Crystal record: Cd2Al2S4Se (P-3m1)

This crystal was derived from Mg2Al2S4Se (P-3m1; itself a constructed crystal) by replacing Mg by Cd.

Method
VASP relaxed the cell in rev-vdW-DF2, with PBE PAW potentials (Al, S, Se, Cd), a 450 eV cutoff, Gaussian smearing of 0.02 eV. A copy was also relaxed with the hybrid HSE06+D3(BJ) (VASP) and the machine-learned potential PET-OMAD-S+D3(BJ).

Computing times, on virtual CPUs of a shared Intel Xeon server
Method | k-points | One run
rev-vdW-DF2 (VASP) | 8×8×2 | 87 s on 1 CPU
r2SCAN+D3(BJ) (VASP) | 8×8×2 | 4.2 min on 1 CPU
r2SCAN0 (VASP) | 5×5×1 | 2.7 min on 4 CPUs
HSE06+D3(BJ) (VASP) | 4×4×1 | 2.4 min on 2 CPUs
PET-OMAD-S+D3(BJ) | n/a | under 1 s on 1 CPU
One run is the wall time to compute the 9-atom cell from scratch, at fixed geometry with those k-points, plus any analysis of its bands, orbitals and charges, which differs between methods. Semilocal runs correct the energies, forces and stresses of HSE06+D3(BJ) (VASP) for a coarse k-mesh, and a single run's time leaves them out.

The formation energy's elemental references include the S8 molecule. HSE06+D3(BJ) (VASP): In tests on layered crystals, this functional made a layer's own lattice about 1% too small, and put the layers about 3% too close. The HSE06+D3(BJ) k-mesh is coarse, which can put its gap about 0.05 eV off.

Properties
Property | rev-vdW-DF2 | HSE06+D3(BJ) | PET-OMAD-S+D3(BJ)
Band gap (eV) | 0.43 | 1.31 | n/a
Formation energy (eV/atom) | −0.882 | −0.977 | −0.835
Volume per atom (Å³) | 21.90 | 20.92 | 20.56
Bulk modulus (GPa) | 46 | n/a | 52
Harmonic-mean electron mass (m_e) | 0.163 | 0.319 | n/a
Harmonic-mean hole mass (m_e) | 0.36 | 0.43 | n/a

In rev-vdW-DF2 the gap is direct; the valence edge is mainly Se p; the conduction edge is mainly S s and Al s. r2SCAN0 typically makes a semiconductor's gap 0.7 eV too wide. The hybrid r2SCAN0 in the program VASP disagrees on the band gap, giving 2.29 eV.

Stability
At 0 K, rev-vdW-DF2 finds no imaginary vibration at the zone centre.

Structure
The crystal is trigonal (P-3m1). Its primitive cell in extended XYZ format, in Å:
9
Lattice="3.8169 0 0 -1.9085 3.3056 0 0 0 15.6242" pbc="T T T"
Cd 0 2.204 1.731
Cd 1.908 1.102 13.894
Al 0 2.204 10.261
Al 1.908 1.102 5.363
S 0 2.204 6.268
S 1.908 1.102 9.356
S 0 2.204 12.435
S 1.908 1.102 3.189
Se 0 0 0